Relaxed surfaces of PtPb (P63/mmc)

Miller indices refer to the conventional cell with roughly a = 4.3 Å, c = 5.5 Å. A slab's termination, or an adsorbate's site, needn't be the most stable one. Unless it was free, the lattice is the bulk crystal's, which may come from another functional.

A (10-10) slab (6 Pb and 6 Pt atoms), relaxed in r2SCAN:
12
Lattice="4.3203 0 0 0 5.5224 0 0 0 24.3972" pbc="T T F"
Pb 0 4.142 7.305
Pt 2.16 0.009 8.557
Pt 2.16 2.752 8.557
Pb 0 1.381 9.702
Pb 2.16 4.142 10.964
Pt 0 0 12.199
Pt 0 2.761 12.199
Pb 2.16 1.381 13.433
Pb 0 4.142 14.696
Pt 2.16 2.771 15.84
Pt 2.16 5.513 15.84
Pb 0 1.381 17.092

A (10-10) slab with H added as an adsorbate (1 H, 12 Pb and 12 Pt atoms), relaxed in r2SCAN with the first 14 atoms held:
25
Lattice="4.3203 5.5224 0 -4.3203 5.5224 0 0 0 24.3972" pbc="T T F"
Pb 0 4.142 6.055
Pb 0 9.664 6.055
Pt -2.16 5.532 7.307
Pt 2.16 5.532 7.307
Pt -2.16 8.274 7.307
Pt 2.16 8.274 7.307
Pb 0 1.381 8.452
Pb 0 6.903 8.452
Pb -2.16 4.142 9.714
Pb 2.16 4.142 9.714
Pt 0 0 10.949
Pt 0 2.761 10.949
Pt 0 5.522 10.949
Pt 0 8.284 10.949
Pb -2.16 6.881 12.189
Pb 2.16 6.927 12.19
Pb 0.001 4.143 13.455
Pb -0.001 9.666 13.455
Pt 2.16 2.764 14.578
Pt 2.16 5.523 14.577
Pt -2.16 5.542 14.73
Pt 2.16 8.265 14.73
H -2.16 4.141 15.759
Pb 0 1.381 15.918
Pb 0 6.903 15.918

A (10-10) slab with CO added as an adsorbate (1 C, 1 O, 12 Pb and 12 Pt atoms), relaxed in r2SCAN with the first 14 atoms held:
26
Lattice="4.3203 5.5224 0 -4.3203 5.5224 0 0 0 24.3972" pbc="T T F"
Pb 0 4.142 6.055
Pb 0 9.664 6.055
Pt -2.16 5.532 7.307
Pt 2.16 5.532 7.307
Pt -2.16 8.274 7.307
Pt 2.16 8.274 7.307
Pb 0 1.381 8.452
Pb 0 6.903 8.452
Pb -2.16 4.142 9.714
Pb 2.16 4.142 9.714
Pt 0 0 10.949
Pt 0 2.761 10.949
Pt 0 5.522 10.949
Pt 0 8.284 10.949
Pb -2.16 6.931 12.215
Pb 2.16 6.874 12.214
Pb -0.048 4.142 13.441
Pb 0.041 9.664 13.441
Pt -2.164 5.531 14.652
Pt 2.156 8.275 14.651
Pt 2.156 2.755 14.81
Pt 2.156 5.528 14.811
Pb -0.004 1.38 16.027
Pb -0.004 6.904 16.027
C 2.156 4.141 16.257
O 2.156 4.141 17.432
